Relaxed surfaces of Mg4Te3S (Pmn21)

Miller indices refer to the conventional cell with roughly a = 8.8 Å, b = 7.7 Å, c = 7.2 Å. A slab's termination, or an adsorbate's site, needn't be the most stable one. Unless it was free, the lattice is the bulk crystal's, which may come from another functional.

A (110) slab (16 Mg, 4 S and 12 Te atoms), relaxed in r2SCAN+rVV10:
32
Lattice="7.1713 0 0 0 11.6865 0 0 0 24.8228" pbc="T T F"
Te 2.818 10.934 6.96
Te 6.393 8.256 7.426
Mg 0.261 10.729 7.84
Te 2.801 3.469 8.219
Mg 3.817 8.724 8.171
Mg 3.79 0.969 8.903
Mg 0.342 2.905 9.132
S 6.312 0.786 9.165
Mg 0.245 7.478 9.853
S 2.73 7.501 9.996
Mg 3.464 5.127 10.313
Te 6.283 4.987 10.439
Te 2.681 11.662 11.336
Mg 7.026 11.68 11.42
Mg 3.472 8.998 11.808
Te 6.282 9.046 11.912
Te 2.696 4.303 12.911
Mg 7.057 4.352 13.015
Mg 3.44 1.669 13.403
Te 6.267 1.687 13.487
Te 2.697 8.362 14.384
Mg 7.049 8.222 14.51
S 6.315 5.849 14.826
Mg 3.831 5.871 14.97
S 2.727 0.877 15.658
Mg 3.927 10.445 15.69
Mg 0.204 0.694 15.92
Te 6.387 9.88 16.604
Mg 0.231 4.626 16.651
Mg 3.846 2.62 16.983
Te 2.808 5.094 17.397
Te 6.404 2.415 17.863

A (110) slab (16 Mg, 4 S and 12 Te atoms), relaxed in r2SCAN+rVV10:
32
Lattice="7.1713 0 0 0 11.6865 0 0 0 25.0076" pbc="T T F"
S 2.789 2.519 7.234
Te 6.409 11.457 7.534
Mg 0.518 2.134 7.697
Mg 3.885 0.593 8.048
Te 2.841 6.829 8.346
Mg 3.425 4.189 8.857
Te 6.263 4.045 9.076
Mg 0.299 6.506 9.079
Te 2.718 10.859 10.111
Mg 7.076 11.018 10.197
Mg 3.466 8.188 10.673
Te 6.274 8.375 10.656
Te 2.705 3.37 11.474
Mg 7.086 3.124 11.618
S 6.298 0.827 12.044
Mg 3.829 0.867 11.999
Mg 0.243 7.478 13.008
S 2.712 7.519 12.963
Mg 3.5 5.222 13.389
Te 6.291 4.975 13.534
Mg 7.051 0.157 14.335
Te 2.689 11.657 14.351
Mg 3.49 9.014 14.811
Te 6.303 9.173 14.896
Mg 3.885 1.839 15.929
Te 2.677 4.3 15.932
Mg 7.011 4.156 16.151
Te 6.427 1.516 16.662
Mg 0.3 7.752 16.959
Mg 4.104 6.212 17.311
Te 2.823 8.575 17.474
S 6.375 5.826 17.774

A (010) slab (16 Mg, 4 S and 12 Te atoms), relaxed in r2SCAN+rVV10:
32
Lattice="7.1713 0 0 0 8.8371 0 0 0 27.0164" pbc="T T F"
Te 6.48 2.196 6.92
Te 6.48 6.641 6.92
Mg 3.964 2.393 7.789
Mg 3.964 6.444 7.789
Mg 0.235 4.419 8.245
Te 2.736 0 8.466
Mg 7.034 0 8.504
S 2.773 4.419 8.467
Mg 3.485 4.419 10.843
Te 6.286 4.419 10.839
S 6.297 0 10.917
Mg 3.839 0 11.038
Mg 7.065 2.036 12.08
Mg 7.065 6.801 12.08
Te 2.68 2.197 12.263
Te 2.68 6.64 12.263
Te 6.266 2.221 14.754
Te 6.266 6.616 14.754
Mg 3.48 2.382 14.936
Mg 3.48 6.455 14.936
Mg 0.254 4.419 15.979
S 2.711 4.419 16.1
Te 2.7 0 16.177
Mg 7.07 0 16.174
S 6.358 0 18.549
Mg 3.448 4.419 18.513
Te 6.322 4.419 18.55
Mg 3.821 0 18.771
Mg 0.378 2.026 19.227
Mg 0.378 6.811 19.227
Te 2.894 2.223 20.096
Te 2.894 6.614 20.096

A (100) slab (16 Mg, 4 S and 12 Te atoms), relaxed in r2SCAN+rVV10 with the first 16 atoms held:
32
Lattice="7.1713 0 0 0 7.6472 0 0 0 29.9546" pbc="T T F"
Mg 7.164 2.46 11.579
Te 6.363 5.123 11.732
Te 2.777 2.525 11.765
Mg 3.579 5.187 11.918
Mg 3.585 1.022 13.957
Te 6.371 1.209 13.957
Mg 0.325 6.316 13.957
S 2.787 6.336 13.957
Mg 3.579 5.187 15.997
Te 2.777 2.525 16.15
Te 6.363 5.123 16.183
Mg 7.164 2.46 16.336
Mg 3.91 1.331 18.376
S 6.373 1.311 18.376
Te 2.786 6.438 18.376
Mg -0.001 6.626 18.376
Te 2.826 2.376 7.089
Te 6.445 5.287 7.108
Mg 3.868 4.78 7.75
Mg 0.296 2.9 7.951
Mg 3.874 1.377 9.438
Mg 7.1 6.618 9.439
S 6.368 1.362 9.523
Te 2.747 6.472 9.606
Mg 7.136 2.432 20.475
Te 2.783 2.504 20.625
Te 6.374 5.137 20.598
Mg 3.571 5.166 20.768
Mg 3.954 0.717 22.368
Mg 0.569 6.742 22.361
S 2.855 6.313 22.752
Te 6.491 1.409 22.983

A (120) slab (24 Mg, 6 S and 18 Te atoms), relaxed in r2SCAN+rVV10:
48
Lattice="7.1713 0 0 0 19.2576 0 0 0 24.1959" pbc="T T F"
Te 2.79 0.277 7.183
S 6.348 16.708 7.283
Te 6.375 5.063 7.816
Mg 4.101 17.229 7.751
Mg 0.339 18.655 7.93
Te 2.794 7.767 8.16
Te 6.409 12.431 8.431
Mg 3.794 5.283 8.648
Mg 0.209 7.341 8.899
Mg 6.991 15.104 8.97
Te 2.67 15.245 9.064
Mg 3.901 12.808 9.266
Mg 3.461 1.248 9.689
Te 6.282 1.078 9.758
Mg 0.226 3.632 9.932
S 2.715 3.599 10.061
Mg 3.816 8.625 10.574
S 6.308 8.616 10.687
Mg 7.076 11.005 10.7
Te 2.698 11.144 11.053
Te 6.284 16.177 11.524
Mg 3.469 16.099 11.607
Te 2.702 18.792 11.831
Mg 7.056 18.843 11.952
Mg 3.47 4.469 12.244
Te 6.287 4.521 12.364
Mg 7.054 7.214 12.589
Te 2.698 7.136 12.672
Te 6.284 12.169 13.143
Mg 3.491 12.308 13.496
S 2.723 14.697 13.509
Mg 0.23 14.687 13.622
S 6.3 0.456 14.135
Mg 3.812 0.424 14.264
Te 2.697 2.978 14.438
Mg 7.046 2.807 14.507
Mg 0.315 10.505 14.93
Te 6.255 8.068 15.132
Mg 3.405 8.209 15.226
Mg 3.795 15.972 15.297
Mg 0.208 18.03 15.548
Te 2.823 10.882 15.765
Te 6.38 15.546 16.036
Mg 3.925 4.658 16.266
Mg 0.515 6.083 16.445
Te 2.789 18.25 16.38
S 2.762 6.605 16.913
Te 6.375 3.778 17.013
